Relaxed point defects in RuIrO4 (Cmmm)

Each is one defect in a periodic cell, named by the atoms that it adds and removes. Nearby atoms may have rearranged, and its site needn't be the most stable one. Unless it was free, the lattice is the bulk crystal's, which may come from another functional.

One O vacancy (Ir16O63Ru16), relaxed in r2SCAN:
95
Lattice="-6.3383 -6.3338 6.2734 12.6767 12.6676 0 -12.6965 0.0198 0" pbc="T T T"
Ru 0 0.082 0
O -9.512 1.24 0
O -3.183 1.229 0
O -6.355 1.95 0
Ru -9.518 3.184 0
Ru -3.188 3.174 0
O -6.352 4.4 0
O -0.003 4.384 0
O -3.189 5.123 0
O 3.166 5.113 0
Ru -6.358 6.352 0
Ru -0.01 6.354 0
O -3.181 7.575 0
O 3.165 7.564 0
O -0.017 8.301 0
O 6.331 8.278 0
Ru 3.16 9.512 0
Ru 9.506 9.502 0
O 6.335 10.716 0
O -0.012 10.769 0
O 3.151 11.461 0
O 9.503 11.451 0
Ru 6.328 12.669 0
Ir -0.005 3.133 1.469
O 1.945 3.139 1.537
O -1.955 3.154 1.536
Ir -9.523 0.017 1.568
O -7.566 -0.002 1.57
O -5.131 0.003 1.57
Ir -3.174 0.006 1.568
O -1.218 0.04 1.56
O -11.478 0.066 1.56
O -8.306 3.188 1.573
Ir -6.353 3.176 1.573
O -4.4 3.173 1.572
O -1.229 6.335 1.567
O 1.209 6.341 1.567
Ir 3.164 6.339 1.568
O 5.12 6.333 1.57
O -5.14 6.359 1.57
Ir -3.184 6.35 1.568
O -1.972 9.532 1.571
Ir -0.015 9.528 1.57
O 1.942 9.515 1.571
O 4.379 9.509 1.573
Ir 6.333 9.497 1.582
O 8.287 9.494 1.573
Ru -9.512 -3.158 3.142
Ru -3.175 -3.168 3.143
O -12.689 -1.923 3.135
O -6.341 -1.941 3.123
O -9.525 -1.209 3.139
O -3.175 -1.22 3.14
Ru -6.349 -0.015 3.14
Ru 0 0.01 3.131
O -9.519 1.24 3.137
O -3.175 1.229 3.136
O -6.355 1.95 3.143
O -0.006 1.947 3.101
Ru -3.174 3.176 3.131
Ru 3.164 3.166 3.13
O -6.351 4.41 3.138
O -3.187 5.125 3.134
O 3.164 5.114 3.133
Ru -0.01 6.319 3.134
Ru 6.338 6.344 3.142
O -3.18 7.574 3.137
O 3.163 7.563 3.137
O -0.016 8.284 3.131
O -0.003 4.393 3.151
O 6.332 8.281 3.172
Ir -12.691 -3.158 4.701
O -10.739 -3.161 4.701
O -8.293 -3.18 4.737
O -4.393 -3.195 4.737
O -14.644 -3.146 4.701
O -11.479 0.025 4.704
Ir -9.522 0.016 4.705
O -7.567 0.001 4.706
O -5.13 0.007 4.706
Ir -3.174 0.006 4.705
O -1.218 -0.001 4.703
O -8.31 3.198 4.702
Ir -6.353 3.194 4.704
O -4.396 3.182 4.702
O -1.959 3.176 4.7
Ir -0.005 3.163 4.691
O 1.949 3.16 4.7
O -1.228 6.332 4.704
O 1.208 6.337 4.704
Ir 3.164 6.34 4.705
O -5.14 6.4 4.713
Ir -3.184 6.351 4.705
O 5.12 6.374 4.713
Ir -6.343 -3.201 4.804
